Relaxed structures: Pnma YScO3(001) on Cc Cu2GeSe3(010)

2 cells of YScO3(001) on 2 of Cu2GeSe3(010), with [010] along [101]; the film is strained by −0.4% and −3.4% in the plane and +1.7% along its normal. The learned potential PET-MAD placed the film on the substrate, for up to three pairs of terminations. DFT then relaxed up to 6 Å on each side of the interface, with the rest of the substrate held and the rest of the film rigid, and the same atoms of each slab alone.

The interface (32 Cu, 16 Ge, 84 O, 28 Sc, 48 Se and 28 Y atoms), relaxed in r2SCAN+rVV10:
236
Lattice="-4.5255 6.4211 0 -8.9833 -6.4211 0 0 0 56" pbc="T T F"
Se -9.167 0.842 7.109
Se -2.412 0.841 7.109
Se -6.918 -2.438 7.204
Se -4.689 3.983 7.204
Ge -4.931 -3.416 7.874
Ge -2.702 3.005 7.874
Cu -7.264 -0.235 8.001
Cu -0.509 -0.234 8.001
Cu -10.108 0.118 9.203
Cu -3.354 0.118 9.203
Se -7.903 -5.548 9.348
Cu -7.948 -3.128 9.28
Se -10.214 -2.309 9.312
Se -3.46 -2.309 9.312
Se -5.674 0.874 9.348
Cu -5.719 3.293 9.28
Ge -6.862 0.155 11.249
Ge -0.108 0.155 11.249
Cu -4.514 -3.216 11.275
Se -6.797 -2.346 11.273
Se -9.137 0.816 11.289
Se -2.382 0.816 11.289
Cu -2.285 3.204 11.275
Se -4.568 4.075 11.273
Se -7.89 -5.561 13.278
Ge -7.999 -3.069 13.303
Se -10.265 -2.385 13.277
Se -3.511 -2.385 13.277
Cu -10.145 0 13.286
Cu -3.391 0 13.286
Se -5.661 0.86 13.278
Ge -5.77 3.352 13.303
Se -6.814 -2.346 15.22
Cu -6.842 0.034 15.192
Cu -0.087 0.034 15.192
Se -9.077 0.865 15.232
Se -2.323 0.865 15.232
Se -4.586 4.075 15.22
Cu -4.579 -3.177 15.26
Cu -2.35 3.244 15.26
Ge -10.262 0.141 17.15
Ge -3.507 0.141 17.15
Se -8.003 -5.595 17.176
Cu -7.882 -3.21 17.166
Se -10.152 -2.351 17.174
Se -3.398 -2.351 17.174
Se -5.774 0.826 17.176
Cu -5.654 3.211 17.166
Ge -4.622 -3.069 19.194
Se -6.888 -2.385 19.168
Cu -6.768 0 19.178
Cu -0.014 0 19.178
Se -9.038 0.86 19.169
Se -2.284 0.86 19.169
Ge -2.393 3.352 19.194
Se -4.659 4.036 19.168
Se -7.929 -5.556 21.124
Se -10.192 -2.346 21.111
Se -3.437 -2.346 21.111
Cu -10.219 0.034 21.084
Cu -3.464 0.034 21.084
Se -5.7 0.865 21.124
Cu -7.956 -3.177 21.151
Cu -5.727 3.244 21.151
Ge -6.884 0.141 23.041
Ge -0.13 0.141 23.041
Cu -4.505 -3.21 23.058
Se -6.775 -2.351 23.066
Se -9.151 0.826 23.067
Se -2.397 0.826 23.067
Cu -2.276 3.211 23.058
Se -4.546 4.07 23.066
Se -7.85 -5.561 25.037
Se -3.51 -2.337 25.02
Ge -8.024 -3.065 25.089
Se -10.285 -2.375 25.052
Cu -10.123 -0.004 25.084
Cu -3.402 0.039 25.083
Se -5.666 0.854 25.069
Ge -5.784 3.352 25.092
Cu -0.084 -0.054 26.844
Cu -4.662 -3.163 26.888
Cu -6.851 -0.031 26.952
Se -9.03 0.912 27.004
Se -2.236 0.901 26.982
Cu -2.368 3.269 27.021
Se -4.628 4.014 27.045
Se -6.89 -2.401 27.051
Ge -3.334 -0.076 28.809
Ge -10.278 0.163 28.845
Se -8.082 -5.737 28.927
Cu -8.097 -3.306 28.931
Se -5.589 0.749 28.886
Cu -5.905 3.196 28.918
Se -3.679 -2.435 28.965
Se -10.312 -2.231 29.021
O -2.642 0.247 30.471
O -9.744 0.721 30.503
O -7.142 -2.901 30.694
O -5.187 3.892 30.7
Y -8.924 -1.61 31.442
O -7.236 -0.229 31.386
Y -4.614 1.726 31.359
O -2.774 2.86 31.509
Y -7.133 -4.876 31.608
Sc -5.817 -1.653 31.57
Y -7.039 4.584 31.612
Sc -3.565 4.714 31.591
Sc -8.128 1.506 31.665
Sc -1.374 1.486 31.672
O -8.869 -6.295 32.128
O -4.392 -3.064 32.151
O -9.089 -3.54 32.54
O -4.618 -0.202 32.542
O -10.79 -1.075 32.576
O -6.402 2.236 32.553
O -6.702 -1.946 33.4
O -8.627 0.814 33.442
O -2.115 1.211 33.48
O -4.136 4.065 33.452
O -6.665 -4.706 33.676
O -2.192 -1.501 33.686
Y -11.162 -3.076 34.171
Y -6.64 0.119 34.192
Sc -10.279 -0.053 34.336
Sc -3.521 -0.033 34.331
Y -4.895 -3.426 34.408
Sc -8.012 -3.247 34.363
Y -0.393 -0.234 34.408
Sc -5.771 3.175 34.352
O -9.386 -1.829 34.978
O -4.888 1.404 34.969
O -9.02 -4.662 35.434
O -4.574 -1.43 35.404
O -11.924 -0.554 35.431
O -7.444 2.666 35.426
O -6.828 -3.058 36.012
O -2.337 0.152 36.012
O -9.703 1.017 36.009
O -5.212 4.228 36.009
O -7.138 -0.211 36.365
O -2.646 3 36.365
Y -7.13 -5.033 36.982
Y -2.639 -1.823 36.982
Sc -5.763 -1.642 37.075
Sc -8.026 1.569 37.075
Sc -1.271 1.569 37.075
Sc -3.535 4.78 37.075
Y -8.887 -1.46 37.169
Y -4.395 1.75 37.169
O -8.877 -6.283 37.784
O -4.385 -3.072 37.784
O -9.19 -3.436 38.141
O -10.841 -1.093 38.144
O -4.698 -0.226 38.141
O -6.349 2.117 38.144
O -6.942 -1.831 38.764
O -8.595 0.513 38.76
O -2.45 1.379 38.764
O -4.103 3.723 38.76
O -6.631 -4.677 39.119
O -2.139 -1.466 39.119
Y -11.133 -3.065 39.736
Y -6.642 0.145 39.736
Sc -8.008 -3.248 39.828
Sc -10.271 -0.037 39.829
Sc -3.517 -0.038 39.828
Sc -5.779 3.174 39.829
Y -4.885 -3.428 39.919
Y -0.393 -0.218 39.919
O -9.383 -1.816 40.538
O -4.891 1.394 40.538
O -9.072 -4.665 40.894
O -4.58 -1.454 40.894
O -11.949 -0.587 40.895
O -7.457 2.623 40.895
O -6.828 -3.058 41.518
O -2.337 0.152 41.518
O -9.703 1.017 41.516
O -5.212 4.228 41.516
O -7.138 -0.211 41.872
O -2.646 3 41.872
Y -7.13 -5.033 42.489
Y -2.639 -1.823 42.489
Sc -5.763 -1.642 42.582
Sc -8.026 1.569 42.582
Sc -1.271 1.569 42.582
Sc -3.535 4.78 42.582
Y -8.887 -1.46 42.676
Y -4.395 1.75 42.676
O -8.877 -6.283 43.291
O -4.385 -3.072 43.291
O -9.19 -3.436 43.648
O -4.698 -0.226 43.648
O -10.841 -1.093 43.651
O -6.349 2.117 43.651
O -6.957 -1.801 44.249
O -8.565 0.481 44.245
O -2.466 1.409 44.249
O -4.073 3.691 44.245
O -6.622 -4.669 44.606
O -2.13 -1.459 44.606
Y -11.121 -3.065 45.239
Y -6.63 0.145 45.239
Sc -7.966 -3.242 45.32
Sc -10.251 0.005 45.322
Sc -3.474 -0.032 45.32
Sc -5.76 3.215 45.322
Y -4.881 -3.418 45.464
Y -0.39 -0.207 45.464
O -9.39 -1.818 46.005
O -4.898 1.392 46.005
O -9.117 -4.6 46.35
O -4.626 -1.389 46.35
O -11.909 -0.616 46.361
O -7.418 2.595 46.361
O -6.736 -2.995 46.94
O -2.245 0.216 46.94
O -9.611 1.104 46.931
O -5.12 4.314 46.931
O -7.165 -0.228 47.841
O -2.673 2.982 47.841
Y -7.036 -4.972 48.071
Sc -10.069 -4.797 48.101
Y -2.544 -1.762 48.071
Y -8.991 -1.552 48.105
Sc -5.578 -1.586 48.101
Sc -12.403 -1.48 48.098
Sc -7.911 1.731 48.098
Y -4.499 1.659 48.105
O -8.956 -6.338 48.69
O -4.464 -3.128 48.69
O -8.669 -3.537 48.885
O -10.747 -0.573 48.88
O -4.177 -0.327 48.885
O -6.256 2.637 48.88

The strained slab of Pnma YScO3(001) alone (84 O, 28 Sc and 28 Y atoms), relaxed in r2SCAN+rVV10:
140
Lattice="-4.5255 6.4211 0 -8.9833 -6.4211 0 0 0 32" pbc="T T F"
O -7.339 -2.874 6.924
O -9.719 0.481 6.936
O -6.639 0.146 6.966
O -2.923 0.175 6.978
O -5.39 3.665 6.984
O -2.768 2.907 7.34
Y -4.766 1.484 7.46
Y -7.005 -4.923 7.663
Sc -5.943 -1.659 7.698
Sc -8.105 1.396 7.701
O -8.813 -6.245 7.805
Y -2.605 -1.792 7.772
Sc -1.524 1.435 7.789
Sc -3.736 4.574 7.789
Y -8.989 -1.534 7.905
O -4.43 -3.105 7.993
O -9.292 -3.52 8.873
O -10.945 -1.193 8.886
O -4.8 -0.322 8.928
O -6.469 2.034 8.935
O -7.001 -1.839 9.408
O -8.61 0.427 9.399
O -2.179 1.19 9.651
O -4.183 4.031 9.651
O -6.596 -4.66 9.784
O -2.225 -1.532 9.864
Y -11.163 -3.098 10.366
Y -6.645 0.131 10.406
Sc -8.056 -3.286 10.523
Sc -10.317 -0.078 10.521
Sc -3.561 -0.034 10.52
Sc -5.789 3.123 10.517
Y -4.879 -3.42 10.604
Y -0.462 -0.274 10.666
O -9.413 -1.844 11.212
O -4.88 1.399 11.226
O -9.029 -4.7 11.621
O -4.598 -1.48 11.59
O -11.965 -0.533 11.626
O -7.491 2.621 11.594
O -6.838 -3.07 12.206
O -2.346 0.141 12.206
O -9.713 1.005 12.203
O -5.221 4.216 12.203
O -7.147 -0.222 12.559
O -2.655 2.988 12.559
Y -7.139 -5.045 13.176
Y -2.648 -1.834 13.176
Sc -5.772 -1.653 13.269
Sc -8.035 1.558 13.269
Sc -1.28 1.557 13.269
Sc -3.544 4.768 13.269
Y -8.896 -1.472 13.363
Y -4.404 1.739 13.363
O -8.886 -6.294 13.978
O -4.394 -3.084 13.978
O -9.199 -3.448 14.335
O -10.85 -1.105 14.338
O -4.707 -0.237 14.335
O -6.359 2.106 14.338
O -6.951 -1.843 14.958
O -8.604 0.501 14.954
O -2.459 1.367 14.958
O -4.112 3.712 14.954
O -6.64 -4.688 15.313
O -2.148 -1.478 15.313
Y -11.143 -3.077 15.93
Y -6.651 0.134 15.93
Sc -8.017 -3.26 16.023
Sc -10.28 -0.048 16.023
Sc -3.526 -0.049 16.023
Sc -5.788 3.162 16.023
Y -4.894 -3.44 16.114
Y -0.402 -0.229 16.114
O -9.392 -1.828 16.733
O -4.9 1.383 16.733
O -9.081 -4.676 17.088
O -4.589 -1.466 17.088
O -11.958 -0.599 17.089
O -7.466 2.612 17.089
O -6.838 -3.07 17.713
O -2.346 0.141 17.713
O -9.713 1.005 17.71
O -5.221 4.216 17.71
O -7.147 -0.222 18.066
O -2.655 2.988 18.066
Y -7.139 -5.045 18.683
Y -2.648 -1.834 18.683
Sc -5.772 -1.653 18.776
Sc -8.035 1.558 18.776
Sc -1.28 1.557 18.776
Sc -3.544 4.768 18.776
Y -8.896 -1.472 18.87
Y -4.404 1.739 18.87
O -8.886 -6.294 19.485
O -4.394 -3.084 19.485
O -9.199 -3.448 19.842
O -10.85 -1.105 19.845
O -4.707 -0.237 19.842
O -6.359 2.106 19.845
O -6.966 -1.813 20.443
O -8.574 0.469 20.439
O -2.475 1.398 20.443
O -4.082 3.68 20.439
O -6.631 -4.681 20.801
O -2.139 -1.47 20.801
Y -11.131 -3.077 21.434
Y -6.639 0.134 21.434
Sc -7.975 -3.254 21.514
Sc -10.26 -0.007 21.516
Sc -3.483 -0.043 21.514
Sc -5.769 3.204 21.516
Y -4.891 -3.429 21.659
Y -0.399 -0.219 21.659
O -9.399 -1.83 22.199
O -4.907 1.381 22.199
O -9.126 -4.611 22.545
O -4.635 -1.401 22.545
O -11.918 -0.627 22.555
O -7.427 2.583 22.555
O -6.746 -3.006 23.135
O -2.254 0.204 23.135
O -9.62 1.092 23.125
O -5.129 4.303 23.125
O -7.174 -0.24 24.035
O -2.682 2.971 24.035
Y -7.045 -4.984 24.265
Sc -10.078 -4.808 24.295
Y -2.553 -1.773 24.265
Y -9 -1.563 24.299
Sc -5.587 -1.598 24.295
Sc -12.412 -1.491 24.292
Y -4.509 1.647 24.299
Sc -7.92 1.719 24.292
O -8.965 -6.35 24.885
O -4.473 -3.139 24.885
O -8.678 -3.549 25.079
O -10.756 -0.585 25.075
O -4.186 -0.338 25.079
O -6.265 2.625 25.075
